Relaxed surfaces of Zr2TiN3 (Immm)

Miller indices refer to the conventional cell with roughly a = 3.2 Å, b = 4.5 Å, c = 9.6 Å. A slab's termination, or an adsorbate's site, needn't be the most stable one. Unless it was free, the lattice is the bulk crystal's, which may come from another functional.

A (010) slab with O added as an adsorbate (24 N, 1 O, 8 Ti and 16 Zr atoms), relaxed in RPBE with the first 24 atoms held:
49
Lattice="6.3911 0 0 0 9.5791 0 0 0 21.793" pbc="T T F"
N 1.598 1.526 6.237
N 4.793 1.526 6.237
N 1.598 4.79 6.182
N 4.793 4.79 6.182
N 1.598 8.054 6.237
N 4.793 8.054 6.237
Zr 0 3.163 6.329
Zr 3.196 3.163 6.329
Zr 0 6.416 6.329
Zr 3.196 6.416 6.329
Ti 0 0 6.493
Ti 3.196 0 6.493
N 0 3.263 8.438
N 3.196 3.263 8.438
N 0 6.316 8.438
N 3.196 6.316 8.438
N 0 0 8.555
N 3.196 0 8.555
Zr 1.598 1.583 8.567
Zr 4.793 1.583 8.567
Ti 1.598 4.79 8.561
Ti 4.793 4.79 8.561
Zr 1.598 7.996 8.567
Zr 4.793 7.996 8.567
Ti 0.007 0 10.714
Ti 3.188 0 10.714
Zr 0.02 3.234 10.721
Zr 3.176 3.233 10.721
N 1.598 4.788 10.74
Zr 0.02 6.344 10.721
Zr 3.175 6.344 10.721
N 4.793 4.789 10.752
N 1.598 1.535 10.857
N 4.793 1.538 10.867
N 1.598 8.043 10.857
N 4.793 8.04 10.867
Ti 4.792 4.788 12.816
Zr 1.597 1.627 12.966
Zr 4.793 1.62 12.962
N 3.218 3.23 13.021
N 6.367 3.23 13.021
N 3.218 6.348 13.021
N 6.368 6.347 13.021
Zr 1.598 7.952 12.966
Zr 4.793 7.957 12.962
N 0.004 -0.001 13.1
N 3.191 -0.001 13.1
Ti 1.597 4.789 13.477
O 1.597 4.789 15.127

A (010) slab with O added as an adsorbate (24 N, 1 O, 8 Ti and 16 Zr atoms), relaxed in RPBE with the first 24 atoms held:
49
Lattice="6.3911 0 0 0 9.5791 0 0 0 21.793" pbc="T T F"
N 1.598 1.526 6.237
N 4.793 1.526 6.237
N 1.598 4.79 6.182
N 4.793 4.79 6.182
N 1.598 8.054 6.237
N 4.793 8.054 6.237
Zr 0 3.163 6.329
Zr 3.196 3.163 6.329
Zr 0 6.416 6.329
Zr 3.196 6.416 6.329
Ti 0 0 6.493
Ti 3.196 0 6.493
N 0 3.263 8.438
N 3.196 3.263 8.438
N 0 6.316 8.438
N 3.196 6.316 8.438
N 0 0 8.555
N 3.196 0 8.555
Zr 1.598 1.583 8.567
Zr 4.793 1.583 8.567
Ti 1.598 4.79 8.561
Ti 4.793 4.79 8.561
Zr 1.598 7.996 8.567
Zr 4.793 7.996 8.567
Ti 0 0.047 10.748
Ti 3.196 0.073 10.732
Zr 0 3.15 10.728
N 1.598 4.77 10.737
N 4.793 4.77 10.737
Zr 0 6.364 10.702
Zr 3.196 6.358 10.679
Zr 3.196 3.151 10.783
N 1.616 8.046 10.835
N 4.775 8.046 10.835
N 1.602 1.524 10.929
N 4.789 1.524 10.929
Ti 1.575 4.83 12.775
Ti 4.816 4.83 12.775
N 0 9.45 12.836
N 0 3.459 12.876
Zr 1.604 7.952 12.925
Zr 4.787 7.952 12.925
N 0 6.343 13.025
N 3.196 6.32 13.023
N 3.196 3.246 13.077
N 3.196 0.014 13.183
Zr 1.504 1.639 13.26
Zr 4.887 1.639 13.26
O 0 1.635 14.662

A (010) slab (24 N, 8 Ti and 16 Zr atoms), relaxed in RPBE with the first 24 atoms held:
48
Lattice="6.3911 0 0 0 9.5791 0 0 0 21.793" pbc="T T F"
N 1.598 1.526 6.237
N 4.793 1.526 6.237
N 1.598 4.79 6.182
N 4.793 4.79 6.182
N 1.598 8.054 6.237
N 4.793 8.054 6.237
Zr 0 3.163 6.329
Zr 3.196 3.163 6.329
Zr 0 6.416 6.329
Zr 3.196 6.416 6.329
Ti 0 0 6.493
Ti 3.196 0 6.493
N 0 3.263 8.438
N 3.196 3.263 8.438
N 0 6.316 8.438
N 3.196 6.316 8.438
N 0 0 8.555
N 3.196 0 8.555
Zr 1.598 1.583 8.567
Zr 4.793 1.583 8.567
Ti 1.598 4.79 8.561
Ti 4.793 4.79 8.561
Zr 1.598 7.996 8.567
Zr 4.793 7.996 8.567
Ti 0 0 10.726
Ti 3.195 0 10.726
Zr -0.001 3.206 10.723
Zr 3.196 3.206 10.723
N 1.598 4.788 10.727
N 4.793 4.789 10.727
Zr 0 6.371 10.723
Zr 3.196 6.371 10.723
N 1.598 1.525 10.85
N 4.793 1.525 10.85
N 1.598 8.052 10.85
N 4.793 8.052 10.85
Ti 1.597 4.789 12.794
Ti 4.792 4.788 12.794
Zr 1.597 1.629 12.958
Zr 4.793 1.63 12.958
Zr 1.598 7.949 12.958
Zr 4.793 7.947 12.958
N 3.196 -0.001 13.101
N 6.39 -0.001 13.101
N -0.001 3.261 13.052
N 3.195 3.261 13.052
N 0 6.316 13.052
N 3.195 6.316 13.052

A (103) slab (12 N, 4 Ti and 8 Zr atoms), relaxed in RPBE:
24
Lattice="4.5286 0 0 -2.2643 6.7761 0 0 0 21.8579" pbc="T T F"
N 2.264 0.004 7.518
N 0 2.223 7.478
N 2.264 4.567 7.522
Zr 2.264 2.233 7.634
Zr 0 4.567 7.628
Ti 2.264 6.758 7.755
N 0 4.519 9.735
N 2.264 6.723 9.742
Zr 0 2.266 9.843
N 2.264 2.315 9.782
Zr 0 6.775 9.849
Ti 2.264 4.519 9.865
Ti 2.264 2.252 11.993
Zr 0 4.504 12.015
Zr 2.264 6.772 12.008
N 2.264 0.047 12.115
N 0 2.252 12.123
N 2.264 4.456 12.076
Ti 2.264 0.013 14.103
Zr 0 2.203 14.23
Zr 2.264 4.538 14.224
N 2.264 2.204 14.336
N 2.264 6.767 14.34
N 0 4.548 14.379

A (103) slab with O added as an adsorbate (24 N, 1 O, 8 Ti and 16 Zr atoms), relaxed in RPBE with the first 24 atoms held:
49
Lattice="2.2643 6.7761 0 -9.0573 0 0 0 0 21.8579" pbc="T T F"
N -4.529 2.223 6.228
N 0 2.223 6.228
N -6.793 0.004 6.268
N -2.264 0.004 6.268
N -6.793 4.567 6.272
N -2.264 4.567 6.272
Zr -6.793 2.233 6.384
Zr -2.264 2.233 6.384
Zr -4.529 4.567 6.378
Zr 0 4.567 6.378
Ti -6.793 6.758 6.505
Ti -2.264 6.758 6.505
N -6.793 2.315 8.532
N -2.264 2.315 8.532
N -4.529 4.519 8.485
N 0 4.519 8.485
N -6.793 6.723 8.492
N -2.264 6.723 8.492
Zr -4.529 2.266 8.593
Zr 0 2.266 8.593
Ti -6.793 4.519 8.615
Ti -2.264 4.519 8.615
Zr -4.529 6.775 8.599
Zr 0 6.775 8.599
Ti -6.805 2.238 10.743
Ti -2.252 2.208 10.736
Zr -4.485 0.005 10.753
Zr -0.044 0.003 10.754
N -6.793 4.461 10.845
Zr -4.524 4.505 10.758
Zr -0.002 4.531 10.765
N -6.793 0.037 10.886
N -2.264 0.034 10.867
N -4.525 2.256 10.885
N -0.003 2.263 10.896
N -2.262 4.459 10.851
Ti -6.789 0.019 12.85
Zr -4.526 2.198 12.989
N -2.263 2.238 13.038
Zr -0.003 2.195 12.995
Zr -6.782 4.524 12.986
Zr -2.274 4.531 12.988
N -6.794 2.194 13.082
N -4.526 4.543 13.118
N -0.001 4.499 13.086
N -6.748 6.75 13.052
N -2.307 6.766 13.053
Ti -0.004 6.771 13.469
O -2.267 0.026 15.125

A (103) slab with O added as an adsorbate (24 N, 1 O, 8 Ti and 16 Zr atoms), relaxed in RPBE with the first 24 atoms held:
49
Lattice="2.2643 6.7761 0 -9.0573 0 0 0 0 21.8579" pbc="T T F"
N -4.529 2.223 6.228
N 0 2.223 6.228
N -6.793 0.004 6.268
N -2.264 0.004 6.268
N -6.793 4.567 6.272
N -2.264 4.567 6.272
Zr -6.793 2.233 6.384
Zr -2.264 2.233 6.384
Zr -4.529 4.567 6.378
Zr 0 4.567 6.378
Ti -6.793 6.758 6.505
Ti -2.264 6.758 6.505
N -6.793 2.315 8.532
N -2.264 2.315 8.532
N -4.529 4.519 8.485
N 0 4.519 8.485
N -6.793 6.723 8.492
N -2.264 6.723 8.492
Zr -4.529 2.266 8.593
Zr 0 2.266 8.593
Ti -6.793 4.519 8.615
Ti -2.264 4.519 8.615
Zr -4.529 6.775 8.599
Zr 0 6.775 8.599
Ti -6.816 2.335 10.734
Ti -2.238 2.283 10.737
N -6.792 4.467 10.788
Zr -4.579 4.495 10.763
N -2.263 4.471 10.849
Zr 0.051 4.499 10.772
Zr -6.793 6.726 10.789
Zr -2.266 6.773 10.757
N -6.794 0.042 10.885
N -2.265 0.047 10.885
N 0.007 2.242 10.896
N -4.537 2.254 10.88
Ti -6.741 0.022 12.853
Ti -2.324 0.046 12.858
N -6.796 2.191 13.021
Zr -4.547 2.239 12.983
Zr 0.023 2.214 13.005
Zr -2.263 4.53 12.983
N -4.536 0.006 13.073
N 0.014 0.049 13.056
N -2.261 2.224 13.072
N -4.509 4.564 13.072
N -0.024 4.579 13.072
Zr -6.794 4.597 13.628
O -6.796 4.476 15.413

A (103) slab with O added as an adsorbate (24 N, 1 O, 8 Ti and 16 Zr atoms), relaxed in RPBE with the first 24 atoms held:
49
Lattice="2.2643 6.7761 0 -9.0573 0 0 0 0 21.8579" pbc="T T F"
N -4.529 2.223 6.228
N 0 2.223 6.228
N -6.793 0.004 6.268
N -2.264 0.004 6.268
N -6.793 4.567 6.272
N -2.264 4.567 6.272
Zr -6.793 2.233 6.384
Zr -2.264 2.233 6.384
Zr -4.529 4.567 6.378
Zr 0 4.567 6.378
Ti -6.793 6.758 6.505
Ti -2.264 6.758 6.505
N -6.793 2.315 8.532
N -2.264 2.315 8.532
N -4.529 4.519 8.485
N 0 4.519 8.485
N -6.793 6.723 8.492
N -2.264 6.723 8.492
Zr -4.529 2.266 8.593
Zr 0 2.266 8.593
Ti -6.793 4.519 8.615
Ti -2.264 4.519 8.615
Zr -4.529 6.775 8.599
Zr 0 6.775 8.599
Ti -6.857 2.274 10.745
Ti -2.214 2.311 10.74
N -2.263 0.035 10.836
Zr 0.008 0.055 10.78
N -6.78 4.487 10.829
Zr -4.486 4.496 10.77
Zr -0.016 4.465 10.759
Zr -2.266 6.735 10.773
N -6.789 0.049 10.891
N -4.553 2.24 10.864
N -2.256 4.472 10.913
N 0.004 2.263 10.957
Ti -2.271 0.028 12.805
N -2.353 2.111 12.806
Ti -6.785 0.037 12.875
N 0.12 4.717 12.921
Zr -4.55 2.203 12.959
Zr -6.76 4.565 12.963
N -0.006 0.046 13.106
N -6.826 2.239 13.097
N -4.485 4.534 13.144
N -2.237 6.748 13.098
Zr -0.08 2.29 13.264
Zr -2.18 4.456 13.28
O -1.16 3.363 14.675

A (103) slab (24 N, 8 Ti and 16 Zr atoms), relaxed in RPBE with the first 24 atoms held:
48
Lattice="2.2643 6.7761 0 -9.0573 0 0 0 0 21.8579" pbc="T T F"
N -4.529 2.223 6.228
N 0 2.223 6.228
N -6.793 0.004 6.268
N -2.264 0.004 6.268
N -6.793 4.567 6.272
N -2.264 4.567 6.272
Zr -6.793 2.233 6.384
Zr -2.264 2.233 6.384
Zr -4.529 4.567 6.378
Zr 0 4.567 6.378
Ti -6.793 6.758 6.505
Ti -2.264 6.758 6.505
N -6.793 2.315 8.532
N -2.264 2.315 8.532
N -4.529 4.519 8.485
N 0 4.519 8.485
N -6.793 6.723 8.492
N -2.264 6.723 8.492
Zr -4.529 2.266 8.593
Zr 0 2.266 8.593
Ti -6.793 4.519 8.615
Ti -2.264 4.519 8.615
Zr -4.529 6.775 8.599
Zr 0 6.775 8.599
Ti -6.796 2.258 10.735
Ti -2.26 2.257 10.731
N -6.791 4.457 10.829
Zr -4.528 4.503 10.759
N -2.263 4.456 10.827
Zr 0.002 4.503 10.76
Zr -6.793 6.772 10.755
Zr -2.265 6.772 10.755
N -6.793 0.048 10.868
N -2.265 0.048 10.869
N -4.528 2.254 10.874
N 0 2.253 10.875
Ti -6.783 0.012 12.85
Ti -2.273 0.014 12.85
Zr -4.528 2.205 12.975
Zr 0.001 2.202 12.978
Zr -6.792 4.539 12.973
Zr -2.264 4.536 12.97
N -6.793 2.203 13.084
N -2.263 2.204 13.084
N -4.528 4.546 13.127
N 0.002 4.548 13.127
N -6.792 6.767 13.086
N -2.263 6.766 13.089
